Relaxed point defects in Zr2Cu2Ga3 (Cmcm)

Each is one defect in a periodic cell, named by the atoms that it adds and removes. Nearby atoms may have rearranged, and its site needn't be the most stable one. Unless it was free, the lattice is the bulk crystal's, which may come from another functional.

One Zr vacancy (Cu16Ga24Zr15), relaxed in r2SCAN:
55
Lattice="-8.0695 0 6.4952 -8.0695 0 -6.4952 10.0869 -8.7171 0" pbc="T T T"
Ga -2.015 -4.918 -4.871
Zr -4.054 -2.699 -4.871
Cu -4.027 -5.322 -3.61
Cu -0.006 -5.234 -3.572
Ga -10.085 -1.109 -3.64
Ga -6.072 -1.1 -3.64
Ga 0.092 -7.539 -2.918
Ga 3.94 -7.532 -2.915
Cu -6.059 -3.368 -2.9
Cu -1.997 -3.386 -2.909
Zr -6.056 -5.947 -1.684
Ga -8.089 -3.77 -1.666
Ga -4.033 -3.749 -1.674
Zr -2.021 -5.984 -1.627
Zr 2.013 -5.947 -1.563
Ga -0.02 -3.77 -1.582
Zr -12.106 -0.756 -1.618
Zr -8.078 -0.765 -1.644
Zr -4.037 -0.756 -1.629
Ga -0.001 -7.581 -0.424
Ga 4.029 -7.581 -0.421
Cu -6.061 -3.412 -0.358
Cu -2.06 -3.381 -0.352
Ga -4.129 -7.532 -0.332
Ga 8.162 -7.539 -0.329
Cu -10.066 -3.386 -0.339
Cu 2.011 -3.368 -0.348
Cu -8.075 -5.234 0.324
Cu -4.034 -5.226 0.323
Cu -0.014 -5.332 0.363
Cu 4.042 -5.322 0.362
Ga -14.141 -1.1 0.393
Ga -10.084 -1.117 0.393
Ga -6.067 -1.129 0.386
Ga -2.015 -1.109 0.393
Zr -1.997 -7.9 1.624
Zr 2.014 -7.917 1.624
Zr 6.02 -7.916 1.624
Ga -6.055 -4.945 1.624
Ga -2.023 -4.91 1.624
Ga 2.01 -4.903 1.624
Zr -8.073 -2.71 1.624
Zr -4.03 -2.69 1.624
Zr -0.005 -2.742 1.624
Cu -0.014 -5.332 2.885
Cu -4.034 -5.226 2.924
Ga -10.084 -1.117 2.855
Ga -6.067 -1.129 2.861
Cu -6.061 -3.412 3.605
Cu -2.06 -3.381 3.6
Ga -0.001 -7.581 3.671
Ga 4.029 -7.581 3.669
Zr -2.021 -5.984 4.875
Ga -4.033 -3.749 4.922
Zr -8.078 -0.765 4.892

One Cu vacancy (Cu15Ga24Zr16), relaxed in r2SCAN:
55
Lattice="-8.0695 0 6.4952 -8.0695 0 -6.4952 10.0869 -8.7171 0" pbc="T T T"
Ga -2.02 -4.918 -4.98
Zr 2.037 -7.907 -4.878
Zr -4.037 -2.726 -4.873
Cu -0.051 -5.382 -3.658
Ga -6.049 -1.117 -3.666
Cu -3.985 -5.361 -3.632
Ga -10.057 -1.146 -3.644
Cu -2.002 -3.434 -2.951
Cu -6.05 -3.343 -2.852
Ga 0.015 -7.61 -2.846
Ga 4.06 -7.605 -2.83
Ga 0.158 -3.72 -1.841
Zr -6.038 -5.995 -1.704
Zr 2.033 -5.972 -1.703
Zr -2.01 -5.988 -1.64
Ga -8.084 -3.789 -1.625
Ga -4.011 -3.805 -1.634
Zr -12.06 -0.758 -1.618
Zr -8.045 -0.792 -1.609
Zr -4.049 -0.8 -1.601
Ga -4.042 -7.586 -0.423
Ga 4.026 -7.562 -0.364
Ga 8.086 -7.571 -0.4
Ga 0.03 -7.538 -0.383
Cu -10.178 -3.353 -0.436
Cu -1.916 -3.365 -0.446
Cu 2.02 -3.462 -0.34
Cu -6.045 -3.433 -0.303
Cu -7.979 -5.309 0.334
Cu -4.108 -5.328 0.335
Cu 0.056 -5.215 0.258
Cu 3.992 -5.223 0.268
Ga -14.123 -1.153 0.358
Ga -10.085 -1.108 0.395
Ga -2.009 -1.126 0.392
Ga -6.046 -1.125 0.486
Ga -2.002 -4.918 1.5
Zr -2.04 -7.915 1.612
Zr 2.013 -7.925 1.641
Zr 6.08 -7.915 1.632
Zr -8.094 -2.733 1.619
Zr -4 -2.74 1.612
Zr 0.013 -2.727 1.623
Ga 2.023 -4.925 1.689
Ga -6.042 -4.832 1.784
Cu -3.959 -5.378 2.845
Cu -0.044 -5.32 2.863
Ga -10.115 -1.133 2.854
Ga -6.042 -1.375 3.015
Cu -2.025 -3.446 3.543
Ga 4.059 -7.668 3.599
Ga -0.036 -7.581 3.634
Ga -4.18 -3.714 4.665
Zr -2.028 -5.968 4.89
Zr -8.099 -0.758 4.857

One Ga vacancy (Cu16Ga23Zr16), relaxed in r2SCAN:
55
Lattice="-8.0695 0 6.4952 -8.0695 0 -6.4952 10.0869 -8.7171 0" pbc="T T T"
Zr 2.075 -7.887 -4.849
Ga -2.049 -4.92 -4.849
Zr -4.052 -2.728 -4.848
Cu 0.016 -5.428 -3.626
Ga -10.024 -1.169 -3.609
Ga -6.063 -1.14 -3.613
Cu -4.071 -5.322 -3.543
Cu -2.118 -3.383 -2.854
Ga 0.08 -7.64 -2.797
Cu -6.056 -3.365 -2.788
Ga 4.043 -7.662 -2.7
Ga 0.036 -3.804 -1.772
Zr -2.038 -5.994 -1.706
Zr -12.133 -0.826 -1.688
Zr -6.033 -6 -1.629
Zr 2.037 -6 -1.574
Zr -8.039 -0.829 -1.504
Zr -4.064 -0.826 -1.514
Ga -8.034 -3.804 -1.431
Ga -4.073 -3.804 -1.447
Ga -4.027 -7.662 -0.503
Ga -0.077 -7.561 -0.38
Ga 8.149 -7.639 -0.406
Cu 2.014 -3.364 -0.415
Cu -1.921 -3.454 -0.349
Cu -10.188 -3.383 -0.348
Ga 4.025 -7.731 -0.197
Cu -6.054 -3 -0.221
Cu 0.02 -5.269 0.324
Cu 3.999 -5.32 0.34
Cu -4.017 -5.469 0.402
Cu -8.053 -5.428 0.424
Ga -1.954 -1.169 0.406
Ga -14.133 -1.14 0.411
Ga -10.153 -1.111 0.41
Zr -2.084 -7.941 1.646
Zr 1.833 -7.779 1.646
Zr 6.253 -7.833 1.646
Ga -1.988 -4.959 1.646
Ga 2.014 -4.854 1.646
Ga -6.032 -4.822 1.647
Zr -8.192 -2.776 1.646
Zr -3.919 -2.801 1.646
Zr 0.017 -2.74 1.646
Ga -6.052 -0.988 1.639
Cu -4.016 -5.469 2.89
Ga -10.153 -1.111 2.883
Cu 0.02 -5.269 2.969
Ga 4.025 -7.735 3.488
Cu -6.054 -2.998 3.513
Cu -1.921 -3.455 3.641
Ga -0.077 -7.561 3.672
Ga -4.073 -3.803 4.739
Zr -8.04 -0.829 4.798
Zr -2.038 -5.994 4.999
